Relaxed structures: HfMoNi6

In HfMoNi6, one Ni atom in 18 (site 1 of 2) was replaced by Mn or Co. All runs used one cell of 24 atoms, in which the atoms and the lattice relaxed.

HfMoNi6 (P-6m2), relaxed in PBEsol:
{"group": "P-6m2", "cell": {"a": 5.093, "c": 4.246}, "sites": [["Hf", "1a", 0, 0, 0], ["Mo", "1d", "1/3", "2/3", 0.5], ["Ni", "3j", 0.5, 0.0001, 0], ["Ni", "3k", 0.3511, 0.1755, 0.5]]}

HfMoNi6 (P-6m2), relaxed in HSE06:
{"group": "P-6m2", "cell": {"a": 5.076, "c": 4.3}, "sites": [["Hf", "1a", 0, 0, 0], ["Mo", "1d", "1/3", "2/3", 0.5], ["Ni", "3j", 0.0012, 0.5006, 0], ["Ni", "3k", 0.348, 0.174, 0.5]]}

Mn substituting for Ni (site 1 of 2) in HfMoNi6 (P-6m2), 1 in 18, relaxed in r2SCAN:
24
Lattice="5.1586 -0.0139 4.1979 -2.5913 4.4605 4.1979 -2.5674 -4.4468 4.1981" pbc="T T T"
Mn -1.255 -2.24 4.198
Ni 1.302 -2.224 4.211
Hf -0.019 0.007 4.185
Ni 2.565 -0.01 4.21
Hf 5.143 -0.001 4.211
Ni -1.301 2.244 4.186
Ni 1.285 2.213 4.185
Mo -2.55 -1.493 6.212
Ni -1.173 -3.679 6.28
Ni 1.222 -3.679 6.311
Ni 0.016 -1.575 6.285
Ni -3.786 0.787 6.309
Ni -1.362 0.795 6.283
Ni 1.36 0.791 6.3
Ni 3.772 0.787 6.297
Ni -2.559 2.869 6.313
Ni 2.562 2.873 6.293
Mo 0.005 2.961 6.297
Mo 2.609 -1.506 6.382
Ni 1.231 -2.245 8.394
Ni -2.582 -0.002 8.383
Hf -0.023 0.013 8.396
Ni 2.56 0.056 8.398
Ni 1.293 2.227 8.409

Mn substituting for Ni (site 1 of 2) in HfMoNi6 (P-6m2), 1 in 18, relaxed in PBEsol:
24
Lattice="5.1406 -0.0131 4.1824 -2.5817 4.4453 4.1824 -2.5587 -4.4317 4.1821" pbc="T T T"
Mn -1.251 -2.232 4.182
Ni 1.296 -2.217 4.194
Hf -0.019 0.004 4.172
Ni 2.557 -0.011 4.193
Hf 5.128 0.001 4.193
Ni -1.294 2.237 4.171
Ni 1.279 2.206 4.17
Mo -2.543 -1.487 6.19
Ni -1.175 -3.668 6.257
Ni 1.219 -3.667 6.286
Ni 0.016 -1.567 6.262
Ni -3.775 0.784 6.285
Ni -1.355 0.792 6.261
Ni 1.354 0.786 6.278
Ni 3.764 0.782 6.274
Ni -2.551 2.866 6.29
Ni 2.555 2.867 6.269
Mo 0.004 2.952 6.274
Mo 2.598 -1.499 6.356
Ni 1.23 -2.237 8.363
Ni -2.572 -0.001 8.352
Hf -0.021 0.013 8.365
Ni 2.553 0.054 8.367
Ni 1.289 2.222 8.377

Mn substituting for Ni (site 1 of 2) in HfMoNi6 (P-6m2), 1 in 18, relaxed in HSE06:
24
Lattice="5.1256 -0.0126 4.2238 -2.5737 4.4326 4.2238 -2.5559 -4.427 4.2288" pbc="T T T"
Mn -1.247 -2.233 4.227
Ni 1.304 -2.209 4.239
Hf -0.017 0.016 4.206
Ni 2.546 -0.024 4.238
Hf 5.102 -0.009 4.243
Ni -1.281 2.238 4.212
Mo -2.539 -1.491 6.242
Ni -1.18 -3.666 6.315
Ni 0.006 -1.552 6.315
Ni -1.337 0.773 6.319
Ni 1.332 0.78 6.34
Ni 3.758 0.775 6.336
Mo 0.01 2.939 6.336
Ni 2.541 2.874 6.333
Ni 1.231 -3.67 6.359
Mo 2.59 -1.498 6.436
Ni -3.783 0.774 6.363
Ni -2.546 2.859 6.363
Ni -1.284 -2.22 8.435
Ni 1.229 -2.225 8.448
Ni -2.566 -0.021 8.439
Hf -0.03 0.011 8.451
Ni 2.536 0.039 8.454
Ni 1.275 2.213 8.467

Co substituting for Ni (site 1 of 2) in HfMoNi6 (P-6m2), 1 in 18, relaxed in r2SCAN:
24
Lattice="5.1246 -0.0112 4.2396 -2.572 4.4324 4.2396 -2.5529 -4.4217 4.24" pbc="T T T"
Hf -2.554 -4.401 4.246
Co -1.286 -2.206 4.24
Ni 1.277 -2.216 4.244
Hf -0.019 -0.01 4.234
Ni 2.554 -0.008 4.245
Ni -1.288 2.224 4.234
Ni 1.273 2.205 4.23
Mo -2.538 -1.481 6.328
Ni -1.185 -3.653 6.354
Ni 1.221 -3.657 6.364
Ni 0.019 -1.563 6.354
Mo 2.585 -1.494 6.391
Ni -3.762 0.776 6.365
Ni -1.347 0.782 6.356
Ni 1.35 0.776 6.361
Ni 3.76 0.777 6.36
Ni -2.554 2.863 6.365
Mo 0.003 2.946 6.36
Ni 2.556 2.864 6.358
Ni 1.258 -2.216 8.48
Ni -2.567 0.013 8.475
Hf -0.012 0.007 8.48
Ni 2.548 0.018 8.479
Ni 1.279 2.216 8.489

Co substituting for Ni (site 1 of 2) in HfMoNi6 (P-6m2), 1 in 18, relaxed in PBEsol:
24
Lattice="5.1078 -0.0103 4.2232 -2.5628 4.4184 4.2232 -2.5453 -4.4087 4.2236" pbc="T T T"
Hf -2.545 -4.388 4.229
Co -1.282 -2.199 4.224
Ni 1.274 -2.209 4.228
Hf -0.018 -0.011 4.218
Ni 2.547 -0.008 4.229
Ni -1.282 2.217 4.218
Ni 1.268 2.199 4.215
Ni -1.186 -3.643 6.33
Ni 1.218 -3.647 6.339
Ni 0.016 -1.555 6.33
Mo -2.533 -1.476 6.305
Ni -3.753 0.773 6.34
Ni -1.341 0.779 6.332
Ni 1.344 0.772 6.336
Ni 3.752 0.773 6.335
Ni -2.546 2.858 6.34
Mo 0.002 2.938 6.335
Ni 2.548 2.858 6.334
Mo 2.574 -1.488 6.365
Ni 1.256 -2.209 8.447
Ni -2.558 0.01 8.443
Hf -0.011 0.006 8.447
Ni 2.541 0.016 8.446
Ni 1.274 2.21 8.455

Co substituting for Ni (site 1 of 2) in HfMoNi6 (P-6m2), 1 in 18, relaxed in HSE06:
24
Lattice="5.092 -0.0111 4.2725 -2.5556 4.4042 4.2725 -2.5362 -4.3929 4.2724" pbc="T T T"
Hf -2.537 -4.364 4.278
Co -1.302 -2.177 4.272
Ni 1.271 -2.199 4.275
Hf -0.025 -0.014 4.267
Ni 2.536 -0.017 4.277
Ni -1.273 2.217 4.268
Ni -1.188 -3.64 6.406
Ni 1.229 -3.645 6.412
Mo -2.512 -1.475 6.367
Ni 0.024 -1.537 6.405
Ni -3.748 0.759 6.412
Ni -1.321 0.77 6.406
Ni 1.329 0.764 6.409
Ni 3.75 0.764 6.409
Ni -2.534 2.86 6.412
Mo 0.007 2.925 6.409
Ni 2.539 2.86 6.408
Mo 2.577 -1.491 6.45
Ni -1.279 -2.198 8.53
Ni 1.254 -2.194 8.547
Ni -2.552 0.01 8.543
Hf -0.015 0.009 8.545
Ni 2.527 0.011 8.543
Ni 1.264 2.207 8.559
